Relaxed surfaces of GeMn4Te3Ag2 (P-4m2)

Miller indices refer to the conventional cell with roughly a = 4.3 Å, c = 13.8 Å. A slab's termination, or an adsorbate's site, needn't be the most stable one. Unless it was free, the lattice is the bulk crystal's, which may come from another functional.

A (103) slab (16 Ag, 8 Ge, 32 Mn and 24 Te atoms), relaxed in r2SCAN+rVV10 with the first 32 atoms held:
80
Lattice="4.3389 0 0 0 36.9765 0 0 0 26.1991" pbc="T T F"
Te 2.169 2.539 10.653
Te 2.169 21.028 10.653
Ge 0 6.269 11.296
Ge 0 24.757 11.296
Ag 2.169 12.881 11.741
Ag 2.169 31.369 11.741
Mn 0 3.736 11.84
Mn 0 22.225 11.84
Te 2.169 9.998 11.939
Te 2.169 28.487 11.939
Mn 2.169 7.274 12.292
Mn 2.169 25.762 12.292
Ag 0 16.618 12.391
Ag 0 35.106 12.391
Te 0 13.986 12.837
Te 0 32.474 12.837
Mn 2.169 2.19 13.363
Mn 2.169 20.679 13.363
Te 2.169 17.973 13.735
Te 2.169 36.461 13.735
Mn 0 5.765 13.851
Mn 0 24.253 13.851
Ge 0 3.214 14.377
Ge 0 21.702 14.377
Ag 2.169 9.826 14.823
Ag 2.169 28.314 14.823
Mn 0 0.682 14.921
Mn 0 19.17 14.921
Te 2.169 6.944 15.02
Te 2.169 25.432 15.02
Mn 2.169 4.219 15.374
Mn 2.169 22.707 15.374
Te 2.169 5.545 7.583
Te 2.169 24.033 7.582
Mn 2.169 8.204 7.775
Mn 2.169 26.693 7.775
Ge 0 9.409 8.237
Ge 0 27.898 8.237
Mn 0 6.751 8.743
Mn 0 25.239 8.743
Te 2.169 13.082 8.814
Te 2.169 31.57 8.813
Mn 2.169 10.419 9.171
Mn 2.169 28.906 9.171
Te 0 17.177 9.638
Te 0 35.665 9.638
Mn 0 11.978 10.024
Mn 0 30.466 10.024
Mn 2.169 5.269 10.285
Mn 2.169 23.757 10.285
Ag 2.169 15.637 10.377
Ag 2.169 34.125 10.377
Mn 0 8.795 10.742
Mn 0 27.283 10.742
Ag 0 0.771 11.425
Ag 0 19.259 11.425
Mn 0 16.093 15.336
Mn 0 34.582 15.336
Ag 0 13.389 15.549
Ag 0 31.877 15.549
Te 0 10.776 16.053
Te 0 29.264 16.053
Mn 2.169 17.57 16.459
Mn 2.169 36.059 16.459
Te 2.169 14.965 16.692
Te 2.169 33.453 16.692
Mn 0 2.724 16.933
Mn 0 21.213 16.933
Ge 0 0.068 17.403
Ge 0 18.556 17.402
Mn 2.169 1.257 17.883
Mn 2.169 19.745 17.883
Ag 0 9.103 18.049
Ag 0 27.592 18.049
Te 2.169 3.917 18.077
Ag 2.169 7.175 18.061
Te 2.169 22.405 18.078
Ag 2.169 25.664 18.061
Te 0 7.091 19.701
Te 0 25.579 19.701
